Relaxed surfaces of Sc3Al2B2 (Cmmm)

Miller indices refer to the conventional cell with roughly a = 3.2 Å, b = 18.5 Å, c = 3.6 Å. A slab's termination, or an adsorbate's site, needn't be the most stable one. Unless it was free, the lattice is the bulk crystal's, which may come from another functional.

A (061) slab (12 Al, 12 B and 18 Sc atoms), relaxed in r2SCAN:
42
Lattice="3.1884 0 0 -1.5942 14.201 0 0 0 27.2325" pbc="T T F"
Sc 0 2.351 7.4
B 0 4.732 7.667
Sc 1.594 6.577 7.715
Al 0 9.097 7.762
Sc 1.594 11.67 7.767
Al 0 14.152 7.882
B 1.594 4.141 8.005
B 0 7.567 9.579
Al 1.594 2.534 9.772
Sc 0 5.08 10.002
B 1.594 7.026 10.165
Sc 1.594 9.479 10.199
Sc 0 0.147 10.348
Al 0 11.888 10.258
Sc 0 7.687 12.053
B 0 10.187 12.06
Sc 0 2.739 12.292
Al 1.594 5.208 12.513
B 1.594 9.588 12.688
Sc 1.594 12.095 12.674
Al 1.594 0.313 12.814
Al 1.594 7.95 14.412
Sc 0 10.369 14.546
B 0 12.877 14.536
Al 1.594 3.06 14.735
Sc 0 5.529 14.956
Sc 0 0.577 15.174
B 1.594 12.277 15.163
Sc 0 8.119 16.88
Al 1.594 10.582 16.955
Sc 0 12.986 17.026
B 1.594 1.239 17.063
Sc 0 3.186 17.239
Al 1.594 5.737 17.48
B 0 0.693 17.648
B 1.594 4.111 19.239
Al 1.594 8.277 19.35
Sc 0 10.771 19.448
Sc 1.594 1.672 19.516
Al 1.594 13.349 19.466
B 0 3.516 19.576
Sc 0 5.892 19.854
